Relaxed point defects in MgS (F-43m)

Each is one defect in a periodic cell, named by the atoms that it adds and removes. Nearby atoms may have rearranged, and its site needn't be the most stable one. Unless it was free, the lattice is the bulk crystal's, which may come from another functional.

One S vacancy (Mg27S26, charge -2), relaxed in r2SCAN:
53
Lattice="-8.4926 0 8.4926 0 8.4926 8.4926 -8.4926 8.4926 0" pbc="T T T"
S -4.227 4.23 4.224
S -7.064 7.012 4.244
S -9.938 9.908 4.2
Mg -5.647 5.642 5.649
Mg -8.465 8.508 5.568
Mg -8.478 2.825 5.728
Mg -11.323 5.675 5.655
Mg -2.825 8.438 5.655
Mg -14.181 8.51 5.743
Mg -11.321 11.293 5.656
Mg -8.493 14.138 5.665
S -7.079 4.313 7.066
S -4.241 7.047 7.088
S -9.906 7.104 7.079
S -12.71 9.91 7.113
S -7.08 9.914 7.055
S -9.919 12.723 7.086
Mg -8.244 0.358 8.418
Mg -6.074 2.488 8.507
Mg -11.284 2.852 8.488
Mg -14.143 5.694 8.524
Mg -8.503 5.65 8.501
Mg -11.351 8.482 8.531
Mg -5.663 8.498 8.462
Mg -8.488 11.307 8.487
Mg -11.332 14.127 8.537
S -12.841 12.656 9.849
S -9.833 15.649 9.822
S -7.076 7.105 9.899
S -9.903 9.913 9.922
S -4.25 9.914 9.881
S -7.077 12.722 9.905
S -9.801 4.16 9.952
S -12.81 7.151 9.987
Mg -11.305 5.63 11.263
Mg -5.649 5.653 11.299
Mg -8.489 8.495 11.338
Mg -2.805 8.483 11.276
Mg -16.566 10.956 11.287
Mg -11.362 11.342 11.315
Mg -5.663 11.308 11.32
Mg -8.5 14.189 11.287
Mg -14.401 8.828 11.402
S -9.905 7.043 12.715
S -7.074 9.913 12.747
S -15.566 12.801 12.726
S -9.901 12.758 12.718
S -12.743 15.597 12.726
S -12.639 9.916 12.802
Mg -14.166 11.315 14.071
S -10.002 9.92 15.497
S -12.748 12.759 15.576
S -15.58 15.517 15.577

One S vacancy (Mg27S26, charge -1, atomic moments summing to 0.2 μB), relaxed in r2SCAN:
53
Lattice="-8.4926 0 8.4926 0 8.4926 8.4926 -8.4926 8.4926 0" pbc="T T T"
Mg -8.495 5.698 2.797
S -4.235 4.235 4.232
S -7.073 7.058 4.241
S -9.898 9.904 4.213
Mg -8.485 8.489 5.631
Mg -8.498 2.835 5.674
Mg -5.655 5.65 5.654
Mg -11.323 5.668 5.656
Mg -14.158 8.491 5.682
Mg -2.828 8.468 5.656
Mg -11.32 11.303 5.656
Mg -8.491 14.142 5.66
S -7.083 4.264 7.067
S -9.914 7.085 7.091
S -4.243 7.061 7.082
S -12.746 9.906 7.099
S -7.076 9.911 7.068
S -9.913 12.728 7.08
Mg -8.296 0.26 8.492
Mg -11.292 2.844 8.492
Mg -8.497 5.639 8.5
Mg -14.15 5.697 8.517
Mg -11.352 8.487 8.518
Mg -5.659 8.491 8.477
Mg -8.491 11.315 8.488
Mg -11.33 14.136 8.514
Mg -14.449 11.072 8.556
S -12.826 12.659 9.848
S -9.84 15.645 9.831
S -7.076 7.086 9.901
S -9.908 9.911 9.913
S -4.244 9.912 9.891
S -7.076 12.733 9.903
S -9.818 4.165 9.954
S -12.802 7.148 9.977
Mg -16.688 11.058 11.236
Mg -11.309 5.639 11.289
Mg -8.492 8.49 11.327
Mg -2.801 8.488 11.289
Mg -14.345 8.737 11.323
Mg -11.354 11.334 11.31
Mg -5.659 11.316 11.318
Mg -14.148 14.131 11.302
S -9.905 7.058 12.723
S -7.077 9.911 12.736
S -15.563 12.751 12.728
S -9.908 12.76 12.709
S -12.734 15.577 12.713
S -12.697 9.917 12.768
Mg -14.147 11.327 14.129
S -9.947 9.918 15.53
S -12.74 12.762 15.586
S -15.572 15.56 15.571

One Mg vacancy (Mg26S27, charge -2), relaxed in r2SCAN:
53
Lattice="-8.4926 0 8.4926 0 8.4926 8.4926 -8.4926 8.4926 0" pbc="T T T"
S -4.25 4.25 4.245
S -7.078 7.072 4.249
S -9.919 9.913 4.251
Mg -8.495 8.491 5.641
Mg -5.668 5.666 5.664
Mg -11.323 11.323 5.663
S -7.075 4.253 7.069
S -9.91 7.078 7.076
S -4.254 7.072 7.074
S -12.735 9.913 7.068
S -7.082 9.907 7.078
S -9.916 12.736 7.072
Mg -8.494 5.64 8.492
Mg -11.346 8.49 8.491
Mg -5.645 8.49 8.493
Mg -14.206 11.271 8.531
Mg -8.495 11.343 8.492
Mg -11.283 14.196 8.539
S -9.917 4.255 9.913
S -12.739 7.073 9.91
S -7.08 7.077 9.909
S -15.564 9.92 9.916
S -9.909 9.907 9.905
S -4.256 9.914 9.914
S -12.744 12.732 9.894
S -7.076 12.737 9.912
S -9.93 15.554 9.923
Mg -11.324 5.667 11.32
Mg -14.208 8.535 11.274
Mg -8.495 8.491 11.344
Mg -16.947 11.273 11.274
Mg -11.337 11.33 11.337
Mg -5.667 11.323 11.319
Mg -14.144 14.137 11.335
Mg -8.544 14.198 11.277
Mg -11.282 16.94 11.277
S -9.915 7.072 12.734
S -12.743 9.892 12.739
S -7.072 9.914 12.731
S -15.586 12.735 12.735
S -9.897 12.734 12.742
S -12.741 15.58 12.737
Mg -14.145 11.332 14.142
Mg -11.337 14.138 14.142
Mg -11.277 8.535 14.204
Mg -8.537 11.27 14.203
Mg -16.942 14.197 14.199
Mg -14.201 16.938 14.197
S -9.921 9.919 15.562
S -12.74 12.735 15.582
S -15.556 15.555 15.55
Mg -11.278 11.274 16.944
Mg -14.203 14.199 16.937

One interstitial S atom (Mg27S28, charge -2), relaxed in r2SCAN:
55
Lattice="-8.4926 0 8.4926 0 8.4926 8.4926 -8.4926 8.4926 0" pbc="T T T"
Mg -2.819 2.814 0.046
Mg -5.684 5.68 0.048
Mg -2.815 0.04 2.819
Mg -0.044 2.815 2.822
Mg -8.446 5.68 2.811
Mg -5.679 8.444 2.814
S -4.246 4.248 4.247
S -7.084 7.082 4.254
S -9.903 9.901 4.255
Mg -5.677 0.044 5.68
Mg -8.449 2.819 5.674
Mg -5.667 5.668 5.671
Mg -0.047 5.68 5.685
Mg -2.813 8.444 5.681
Mg -8.495 8.486 5.678
Mg -11.316 11.316 5.67
S -7.082 4.253 7.086
S -9.929 7.053 7.06
S -4.252 7.083 7.087
S -12.732 9.903 7.084
S -7.064 9.917 7.066
S -9.901 12.731 7.085
Mg -2.807 5.679 8.449
Mg -8.492 0.011 8.492
Mg -5.671 2.817 8.452
Mg -8.492 5.674 8.496
Mg -11.308 8.489 8.492
Mg -5.676 8.486 8.498
Mg -8.493 11.306 8.495
S -12.725 12.739 9.618
S -9.901 4.251 9.903
S -12.732 7.083 9.901
S -7.054 7.052 9.934
S -15.578 9.903 9.9
S -9.922 9.92 9.926
S -4.253 9.9 9.905
S -7.084 12.731 9.904
S -9.893 15.589 9.896
Mg -11.315 5.668 11.317
Mg -8.489 8.489 11.311
Mg -5.668 11.316 11.317
Mg -11.398 11.392 11.397
Mg -14.076 14.069 11.411
S -9.901 7.084 12.734
S -12.739 9.607 12.74
S -7.082 9.904 12.734
S -12.742 12.719 12.745
S -9.618 12.741 12.729
S -12.738 15.855 12.744
S -15.865 12.736 12.755
Mg -14.084 11.386 14.087
Mg -11.404 14.069 14.078
S -9.9 9.905 15.578
S -15.583 15.588 15.584
S -12.751 12.737 15.867

One interstitial S atom (Mg27S28, charge -1, atomic moments summing to 0.7 μB), relaxed in r2SCAN:
55
Lattice="-8.4926 0 8.4926 0 8.4926 8.4926 -8.4926 8.4926 0" pbc="T T T"
Mg -2.832 0.105 2.783
Mg -0.086 2.832 2.782
Mg -8.394 5.672 2.762
Mg -2.844 5.658 2.819
Mg -5.67 8.388 2.78
S -4.247 4.239 4.25
S -9.911 9.922 4.25
S -7.07 7.061 4.255
Mg -8.493 8.488 5.643
Mg -5.659 0.102 5.713
Mg -8.409 2.834 5.713
Mg -5.652 5.657 5.681
Mg -0.097 5.665 5.734
Mg -2.827 8.386 5.714
Mg -11.328 11.316 5.68
S -9.908 7.069 7.046
S -7.076 9.903 7.048
S -7.033 4.256 7.14
S -9.949 12.714 7.144
S -4.25 7.034 7.152
S -12.732 9.951 7.155
Mg -8.496 0.008 8.491
Mg -8.492 5.681 8.497
Mg -11.298 8.486 8.495
Mg -5.687 8.486 8.497
Mg -8.491 11.282 8.498
Mg -14.145 11.336 8.574
Mg -11.311 14.148 8.565
S -12.737 7.035 9.84
S -4.253 9.953 9.834
S -7.034 12.718 9.847
S -9.954 4.258 9.85
S -7.073 7.066 9.947
S -15.587 9.888 9.93
S -9.907 9.9 9.945
S -12.713 12.737 9.899
S -9.893 15.606 9.933
Mg -8.489 8.484 11.349
Mg -5.657 11.317 11.311
Mg -11.283 11.27 11.514
Mg -14.186 14.187 11.513
S -9.915 7.057 12.737
S -12.74 9.577 12.739
S -7.074 9.922 12.741
S -12.736 12.737 12.748
S -9.592 12.747 12.72
S -12.737 15.887 12.74
S -15.884 12.741 12.759
Mg -14.194 11.27 13.97
Mg -11.284 14.195 13.969
S -9.897 9.891 15.546
S -15.588 15.606 15.545
S -12.763 12.744 15.584
Mg -11.334 11.339 16.909
Mg -14.168 14.153 16.917

S in place of one Mg atom (Mg26S28, charge -2), loosely relaxed in r2SCAN:
54
Lattice="-8.4926 0 8.4926 0 8.4926 8.4926 -8.4926 8.4926 0" pbc="T T T"
Mg -5.632 2.853 2.799
Mg -8.435 11.23 2.803
S -7.073 7.075 4.24
S -4.231 4.246 4.252
S -9.924 9.879 4.262
Mg -8.17 3.061 5.438
Mg -5.633 5.696 5.641
Mg -14.131 8.418 5.739
Mg -8.513 8.45 5.662
Mg -11.302 11.315 5.673
Mg -5.667 11.275 5.706
Mg -8.432 14.181 5.752
Mg -2.77 8.483 5.85
S -6.948 4.282 7.111
S -9.893 7.016 7.113
S -4.32 7.032 7.12
S -12.677 9.891 7.096
S -7.124 9.861 7.125
S -9.922 12.729 7.108
S -1.459 9.091 7.892
Mg -8.483 5.574 8.521
Mg -11.305 8.456 8.528
Mg -2.769 11.128 8.502
Mg -8.512 11.324 8.533
Mg -5.706 8.434 8.551
Mg -14.126 11.249 8.569
Mg -11.344 14.152 8.553
S -9.911 4.179 9.923
S -12.705 7.045 9.94
S -15.514 9.916 9.928
S -7.075 12.748 9.913
S -10.016 15.563 9.921
S -7.104 7.006 9.983
S -9.892 9.874 9.967
S -4.321 9.864 9.959
S -12.711 12.68 9.978
Mg -8.503 14.283 11.195
Mg -11.274 5.643 11.339
Mg -14.174 8.524 11.285
Mg -11.347 16.924 11.333
Mg -8.483 8.468 11.412
Mg -11.31 11.269 11.44
Mg -14.138 14.081 11.395
S -9.836 12.845 12.633
S -6.95 9.88 12.707
S -9.91 7.062 12.805
S -12.767 9.821 12.802
S -15.593 12.688 12.789
S -12.717 15.5 12.804
Mg -11.309 14.036 14.206
S -10.083 10.614 14.859
S -15.517 15.55 15.567
S -12.762 12.672 15.653
Mg -14.171 14.187 16.951

S in place of one Mg atom (Mg26S28, charge -1, atomic moments summing to 0.6 μB), loosely relaxed in r2SCAN:
54
Lattice="-8.4926 0 8.4926 0 8.4926 8.4926 -8.4926 8.4926 0" pbc="T T T"
Mg -2.835 2.783 0.1
Mg -5.662 2.842 2.839
Mg -8.472 5.655 2.84
S -9.911 9.904 4.239
S -4.234 4.252 4.255
S -7.057 7.067 4.264
Mg -8.345 2.895 5.583
Mg -2.866 8.447 5.58
Mg -8.504 8.482 5.644
Mg -5.615 5.689 5.675
Mg -11.302 11.315 5.661
Mg -5.659 11.322 5.67
S -7.023 4.268 7.081
S -9.9 7.055 7.073
S -4.21 7.096 7.103
S -12.706 9.896 7.061
S -7.089 9.891 7.076
S -9.898 12.73 7.072
Mg -8.489 5.641 8.492
Mg -11.318 8.477 8.491
Mg -5.679 8.481 8.501
S -1.041 9.034 8.506
Mg -14.143 11.269 8.498
Mg -8.488 11.326 8.498
Mg -11.298 14.128 8.518
S -9.897 4.252 9.922
S -7.071 7.047 9.915
S -12.721 7.064 9.909
S -15.527 9.943 9.915
S -9.891 9.89 9.916
S -4.308 9.886 9.945
S -12.739 12.707 9.899
S -7.07 12.73 9.919
S -10.026 15.436 10.067
Mg -11.311 5.661 11.323
Mg -14.192 8.488 11.266
Mg -8.472 8.477 11.335
Mg -16.956 11.278 11.289
Mg -11.32 11.311 11.32
Mg -14.136 14.117 11.342
Mg -11.34 16.968 11.332
S -9.884 7.057 12.738
S -12.768 9.896 12.708
S -7.03 9.883 12.731
S -15.572 12.713 12.736
S -9.887 12.715 12.742
S -12.736 15.532 12.765
Mg -11.334 14.103 14.176
Mg -16.912 14.169 14.198
Mg -14.159 16.909 14.204
S -10.103 10.196 15.276
S -15.536 15.542 15.548
S -12.744 12.707 15.617
Mg -14.188 14.186 16.945

Mg in place of one S atom (Mg28S26, charge +2), relaxed in r2SCAN:
54
Lattice="-8.4926 0 8.4926 0 8.4926 8.4926 -8.4926 8.4926 0" pbc="T T T"
Mg -5.599 2.89 2.889
Mg -8.422 5.707 2.875
Mg -11.286 8.55 2.874
S -4.186 4.317 4.306
S -7.023 7.155 4.285
S -9.852 9.96 4.285
Mg -8.424 2.868 5.699
Mg -11.266 5.706 5.707
Mg -5.591 5.719 5.711
Mg -14.107 8.547 5.692
Mg -8.452 8.54 5.72
Mg -11.279 11.401 5.713
S -7.027 4.289 7.137
S -9.86 7.122 7.115
S -4.036 7.15 7.147
S -12.698 9.95 7.135
S -7.03 9.956 7.131
S -9.84 12.952 7.146
Mg -1.242 7.253 7.25
Mg -8.453 5.719 8.53
Mg -11.255 8.535 8.53
Mg -14.189 11.285 8.538
Mg -11.287 2.87 8.555
Mg -14.1 5.697 8.558
Mg -5.605 8.56 8.564
Mg -8.421 11.382 8.564
Mg -11.445 14.033 8.715
Mg -16.536 8.93 8.924
S -9.822 15.655 9.826
S -9.846 4.286 9.954
S -7.032 7.126 9.95
S -12.699 7.153 9.955
S -9.849 9.955 9.955
S -4.191 9.96 9.963
S -12.815 12.661 10.016
S -7.02 12.796 9.963
Mg -14.186 8.56 11.286
Mg -16.938 11.286 11.285
Mg -11.277 5.715 11.387
Mg -8.421 8.555 11.38
Mg -11.237 11.368 11.363
Mg -14.115 14.228 11.364
S -12.808 10.029 12.664
S -15.465 12.662 12.664
S -7.019 9.96 12.787
S -9.851 12.783 12.78
S -12.691 15.607 12.78
S -9.842 7.143 12.945
Mg -11.446 8.713 14.027
Mg -16.765 14.032 14.035
Mg -14.112 11.366 14.235
S -12.689 12.783 15.61
S -9.827 9.825 15.651
S -15.641 15.65 15.654

Mg in place of one S atom (Mg28S26, charge +4), relaxed in r2SCAN:
54
Lattice="-8.4926 0 8.4926 0 8.4926 8.4926 -8.4926 8.4926 0" pbc="T T T"
Mg -2.81 2.858 0.072
Mg -7.092 6.978 1.403
Mg -2.838 0.086 2.855
Mg -5.615 2.879 2.882
Mg -0.279 3.224 3.086
Mg -5.061 8.072 3.43
S -7.144 7.113 4.058
S -9.896 9.987 4.233
S -4.239 4.379 4.258
Mg -5.624 0.076 5.649
Mg -8.416 2.854 5.681
Mg -2.819 2.915 5.659
Mg -11.324 5.724 5.661
Mg -5.66 5.739 5.694
Mg -8.52 8.585 5.675
Mg -5.734 11.357 5.651
S -9.933 7.156 7.048
S -4.187 7.225 7.043
S -7.11 4.383 7.064
S -12.735 9.983 7.075
S -7.094 9.97 7.071
S -9.902 12.87 7.082
Mg -0.641 7.987 7.829
Mg -5.382 3.227 8.193
Mg -2.869 5.709 8.508
Mg -8.491 5.828 8.49
Mg -11.309 8.58 8.465
Mg -5.668 8.588 8.507
Mg -8.526 11.37 8.466
S -12.925 7.11 9.843
S -9.921 4.388 9.87
S -7.079 7.182 9.907
S -9.918 9.963 9.894
S -4.234 9.97 9.93
S -12.741 12.849 9.938
S -7.072 12.884 9.92
S -9.723 15.591 9.968
Mg -11.288 5.732 11.334
Mg -5.662 5.819 11.309
Mg -8.481 8.583 11.322
Mg -11.332 11.356 11.254
Mg -8.678 13.884 11.515
S -12.764 10.059 12.714
S -15.53 12.85 12.722
S -9.94 7.219 12.805
S -7.051 9.962 12.754
S -12.711 15.638 12.751
S -10.02 12.617 12.863
Mg -8.467 5.699 14.112
Mg -11.321 8.777 14.157
S -12.618 12.617 15.454
S -9.862 10.04 15.616
S -15.494 15.579 15.742
Mg -13.959 13.875 16.813

Mg in place of one S atom (Mg28S26, charge -2), relaxed in r2SCAN:
54
Lattice="-8.4926 0 8.4926 0 8.4926 8.4926 -8.4926 8.4926 0" pbc="T T T"
Mg -2.854 5.51 2.762
Mg -11.253 8.514 2.909
S -4.266 4.164 4.237
S -7.121 7.153 4.158
S -9.821 9.989 4.193
Mg -5.64 5.774 5.45
Mg -2.959 8.387 5.54
Mg -8.536 8.505 5.623
Mg -8.557 13.955 5.594
Mg -11.297 5.617 5.732
Mg -11.333 11.219 5.661
Mg -5.652 11.236 5.686
Mg -14.297 8.538 5.903
Mg -8.278 2.536 6.13
S -7.196 4.658 6.816
S -4.257 6.974 7.083
S -9.975 7.157 7.128
S -7.087 9.839 7.127
S -9.949 12.651 7.112
S -12.748 9.944 7.217
Mg -8.654 5.648 8.487
Mg -5.662 8.41 8.506
Mg -8.528 11.244 8.537
Mg -2.907 11.216 8.502
Mg -5.726 14.069 8.532
Mg -11.144 14.259 8.512
Mg -11.412 8.481 8.592
Mg -14.849 10.172 8.621
Mg -5.984 4.372 8.91
S -9.928 4.112 9.868
S -7.032 6.937 9.943
S -12.783 6.975 9.934
S -9.795 15.662 9.934
S -4.3 9.817 9.962
S -9.927 9.854 9.998
S -7.146 12.664 9.973
S -12.413 13.076 10.17
Mg -16.33 11.364 10.776
Mg -14.417 8.635 11.082
Mg -8.498 8.398 11.357
Mg -5.727 11.232 11.366
Mg -8.56 14.098 11.419
Mg -11.296 11.307 11.468
Mg -14.051 14.226 11.611
S -9.957 6.942 12.696
S -12.829 9.836 12.684
S -7.115 9.816 12.757
S -15.512 12.667 12.762
S -9.837 12.629 12.93
S -12.695 15.704 12.95
S -10.197 9.762 15.505
S -15.644 15.288 15.498
S -12.768 12.688 15.603
Mg -8.461 8.497 16.776

Mg in place of one S atom (Mg28S26, charge +3, atomic moments summing to 0.2 μB), relaxed in r2SCAN:
54
Lattice="-8.4926 0 8.4926 0 8.4926 8.4926 -8.4926 8.4926 0" pbc="T T T"
Mg -5.6 2.887 2.889
Mg -8.434 5.679 2.869
Mg -11.307 8.542 2.869
Mg -0.15 2.981 2.977
Mg -5.499 8.349 2.989
S -4.179 4.317 4.31
S -7.052 7.126 4.302
S -9.87 9.931 4.305
Mg -8.439 2.867 5.674
Mg -11.276 5.705 5.703
Mg -5.589 5.715 5.712
Mg -14.113 8.54 5.673
Mg -8.45 8.537 5.749
Mg -11.272 11.4 5.713
Mg -5.627 11.36 5.757
S -7.057 4.308 7.111
S -9.87 7.118 7.111
S -4.032 7.147 7.144
S -12.68 9.929 7.112
S -7.029 9.955 7.134
S -9.838 12.954 7.146
Mg -1.293 7.201 7.197
Mg -5.512 2.982 8.341
Mg -11.307 2.866 8.542
Mg -14.112 5.676 8.544
Mg -8.452 5.748 8.53
Mg -11.233 8.536 8.531
Mg -5.604 8.565 8.568
Mg -8.414 11.379 8.569
Mg -11.428 14.046 8.733
Mg -16.64 8.832 8.831
S -9.809 15.667 9.824
S -9.871 4.307 9.924
S -12.681 7.124 9.928
S -7.032 7.132 9.949
S -9.848 9.954 9.953
S -4.19 9.963 9.963
S -12.803 12.672 10.023
S -7.017 12.794 9.965
Mg -11.271 5.714 11.392
Mg -5.628 5.751 11.356
Mg -8.415 8.564 11.378
Mg -11.223 11.361 11.356
S -12.801 10.037 12.673
S -15.454 12.672 12.672
S -7.019 9.963 12.79
S -9.869 12.781 12.775
S -12.698 15.6 12.774
S -9.84 7.145 12.949
Mg -11.43 8.735 14.043
Mg -16.744 14.045 14.048
S -12.696 12.78 15.602
S -9.81 9.822 15.663
S -15.65 15.665 15.664

Mg in place of one S atom (Mg28S26, charge +1, atomic moments summing to 0.2 μB), loosely relaxed in r2SCAN:
54
Lattice="-8.4926 0 8.4926 0 8.4926 8.4926 -8.4926 8.4926 0" pbc="T T T"
Mg -5.721 8.344 2.767
Mg -5.591 2.897 2.897
Mg -8.399 5.74 2.885
Mg -11.269 8.576 2.865
S -9.794 9.989 4.23
S -4.156 4.286 4.328
S -7.012 7.067 4.411
Mg -8.462 2.889 5.7
Mg -11.289 5.726 5.694
Mg -14.119 8.576 5.713
Mg -8.44 8.557 5.704
Mg -11.256 11.35 5.724
Mg -5.554 5.673 5.766
S -7.056 4.312 7.121
S -9.889 7.168 7.094
S -7.022 9.974 7.128
S -9.831 12.922 7.149
S -4.024 7.152 7.151
S -12.753 9.99 7.185
Mg -1.2 7.374 7.297
Mg -11.282 2.888 8.519
Mg -8.478 5.745 8.502
Mg -11.279 8.56 8.54
Mg -5.884 2.778 8.639
Mg -14.099 5.742 8.58
Mg -5.596 8.567 8.552
Mg -8.407 11.393 8.573
Mg -11.426 14.025 8.695
Mg -16.29 8.771 9.187
S -9.848 15.64 9.84
S -9.861 4.312 9.922
S -7.045 7.149 9.937
S -12.572 7.069 9.964
S -9.854 9.976 9.957
S -4.19 9.981 9.952
S -12.835 12.68 9.987
S -7.006 12.805 9.975
Mg -8.345 2.78 11.097
Mg -11.215 5.676 11.423
Mg -5.63 5.746 11.353
Mg -8.431 8.57 11.383
Mg -11.3 11.362 11.354
S -12.871 9.965 12.606
S -15.491 12.681 12.639
S -7.03 9.982 12.791
S -9.892 12.795 12.753
S -12.706 15.647 12.769
S -9.831 7.154 12.954
Mg -11.463 8.73 14.008
Mg -16.78 14.03 14.047
Mg -14.122 11.365 14.176
S -9.887 9.858 15.587
S -12.722 12.796 15.584
S -15.64 15.643 15.627

Mg in place of one S atom (Mg28S26, charge -1, atomic moments summing to 0.2 μB), relaxed in r2SCAN:
54
Lattice="-8.4926 0 8.4926 0 8.4926 8.4926 -8.4926 8.4926 0" pbc="T T T"
Mg -2.872 5.537 2.798
Mg -11.217 8.546 2.866
S -9.759 10.044 4.132
S -4.275 4.154 4.244
S -7.123 7.08 4.194
Mg -5.664 5.695 5.532
Mg -2.908 8.413 5.593
Mg -8.5 8.536 5.591
Mg -8.557 13.998 5.631
Mg -11.291 5.643 5.704
Mg -11.332 11.236 5.661
Mg -5.648 11.234 5.666
Mg -8.476 2.691 5.808
Mg -14.228 8.533 5.862
S -7.188 4.47 6.908
S -4.262 6.989 7.077
S -9.962 7.192 7.065
S -7.077 9.847 7.117
S -9.949 12.655 7.115
S -12.812 9.983 7.231
Mg -8.715 5.658 8.429
Mg -5.664 8.404 8.501
Mg -8.519 11.249 8.524
Mg -2.865 11.209 8.473
Mg -5.681 14.049 8.486
Mg -11.206 14.22 8.508
Mg -11.414 8.495 8.55
Mg -14.815 10.217 8.801
Mg -6.136 4.422 9.128
S -9.979 4.169 9.858
S -7.034 6.889 9.923
S -12.749 6.956 9.891
S -4.28 9.822 9.931
S -7.111 12.662 9.94
S -9.827 15.604 9.939
S -9.919 9.843 9.972
S -12.48 13.072 10.193
Mg -8.042 2.905 10.92
Mg -14.348 8.478 11.109
Mg -8.512 8.374 11.349
Mg -5.706 11.229 11.347
Mg -11.348 11.268 11.403
Mg -8.536 14.078 11.369
Mg -14.032 14.278 11.682
S -9.955 6.956 12.717
S -12.821 9.803 12.684
S -7.114 9.81 12.761
S -9.889 12.643 12.846
S -15.509 12.71 12.798
S -12.64 15.76 12.934
S -10.019 9.758 15.548
S -15.594 15.344 15.489
S -12.722 12.67 15.552
Mg -16.878 16.897 16.931

One interstitial Mg atom (Mg65S64, charge +2), relaxed in r2SCAN:
129
Lattice="-11.3235 0 11.3235 0 11.3235 11.3235 -11.3235 11.3235 0" pbc="T T T"
Mg -2.831 2.831 0.004
Mg -0.049 0.05 0.05
Mg -5.613 5.613 0.051
Mg -8.492 8.494 0.231
Mg -2.832 0.003 2.832
Mg -5.659 2.83 2.832
Mg -0.004 2.831 2.832
Mg -2.831 5.659 2.832
Mg -8.491 5.649 2.863
Mg -11.338 8.496 2.864
Mg -5.648 8.491 2.864
Mg -8.495 11.339 2.864
S -4.249 4.249 4.249
S -7.078 7.08 4.247
S -9.907 9.908 4.247
S -12.738 12.738 4.249
Mg -5.614 0.049 5.614
Mg -8.491 2.864 5.649
Mg -0.051 5.613 5.614
Mg -14.124 8.495 5.649
Mg -2.863 8.492 5.648
Mg -8.496 14.124 5.649
Mg -2.832 2.831 5.659
Mg -11.32 5.667 5.667
Mg -5.666 5.667 5.667
Mg -8.493 8.493 5.672
Mg -11.32 11.319 5.667
Mg -5.667 11.321 5.667
S -7.079 4.248 7.079
S -9.909 7.078 7.077
S -4.247 7.08 7.078
S -12.74 9.908 7.079
S -7.077 9.911 7.076
S -15.577 12.734 7.09
S -9.908 12.74 7.079
S -12.735 15.577 7.09
Mg -8.493 0.23 8.493
Mg -11.338 2.864 8.495
Mg -5.649 2.864 8.491
Mg -14.124 5.649 8.496
Mg -2.863 5.65 8.491
Mg -8.493 5.672 8.493
Mg -16.758 8.492 8.495
Mg -11.315 8.493 8.493
Mg -5.672 8.494 8.493
Mg -0.23 8.495 8.493
Mg -14.124 11.337 8.491
Mg -8.493 11.315 8.493
Mg -2.864 11.339 8.495
Mg -11.338 14.123 8.491
Mg -5.649 14.124 8.496
Mg -8.494 16.757 8.493
S -9.908 4.248 9.907
S -12.739 7.079 9.908
S -7.077 7.078 9.909
S -15.538 9.938 9.939
S -9.91 9.91 9.909
S -4.247 9.909 9.907
S -12.742 12.742 9.919
S -7.079 12.74 9.907
S -18.372 12.774 9.938
S -9.938 15.538 9.938
S -15.568 15.57 9.919
S -12.773 18.374 9.938
Mg -8.495 2.864 11.338
Mg -11.32 5.667 11.32
Mg -5.667 5.668 11.32
Mg -14.123 8.491 11.338
Mg -8.493 8.493 11.314
Mg -2.864 8.496 11.338
Mg -16.964 11.347 11.346
Mg -11.32 11.32 11.319
Mg -5.667 11.32 11.32
Mg -8.491 14.123 11.338
Mg -14.155 14.156 11.331
Mg -11.346 16.965 11.346
S -12.738 4.249 12.738
S -15.576 7.09 12.734
S -9.908 7.08 12.739
S -12.742 9.92 12.741
S -7.08 9.908 12.739
S -21.22 12.735 12.734
S -15.563 12.749 12.747
S -9.919 12.743 12.741
S -4.249 12.738 12.738
S -18.392 15.57 12.742
S -12.747 15.565 12.747
S -7.09 15.576 12.734
S -15.569 18.393 12.742
S -12.734 21.221 12.734
S -18.371 9.939 12.773
S -9.938 18.373 12.773
Mg -8.496 5.65 14.124
Mg -11.338 8.491 14.123
Mg -5.65 8.496 14.124
Mg -8.492 11.338 14.123
Mg -14.155 11.332 14.155
Mg -16.979 14.156 14.155
Mg -11.331 14.156 14.155
Mg -14.155 16.98 14.155
S -9.939 9.939 15.537
S -18.374 18.373 15.538
S -12.734 7.091 15.576
S -15.568 9.92 15.568
S -18.391 12.744 15.569
S -12.747 12.749 15.563
S -7.09 12.733 15.577
S -21.221 15.577 15.576
S -15.564 15.565 15.563
S -9.919 15.569 15.568
S -12.742 18.392 15.568
S -15.577 21.221 15.577
Mg -8.496 8.493 16.758
Mg -11.347 11.347 16.963
Mg -14.155 14.156 16.979
Mg -16.965 16.965 16.965
S -12.773 9.94 18.372
S -15.569 12.744 18.391
S -9.938 12.774 18.372
S -18.373 15.539 18.373
S -12.742 15.569 18.391
S -21.195 18.441 18.441
S -15.538 18.373 18.373
S -18.441 21.193 18.441
Mg -19.818 19.817 19.818
S -12.733 12.734 21.22
S -15.576 15.577 21.221
S -18.44 18.44 21.195
S -21.193 21.194 21.194
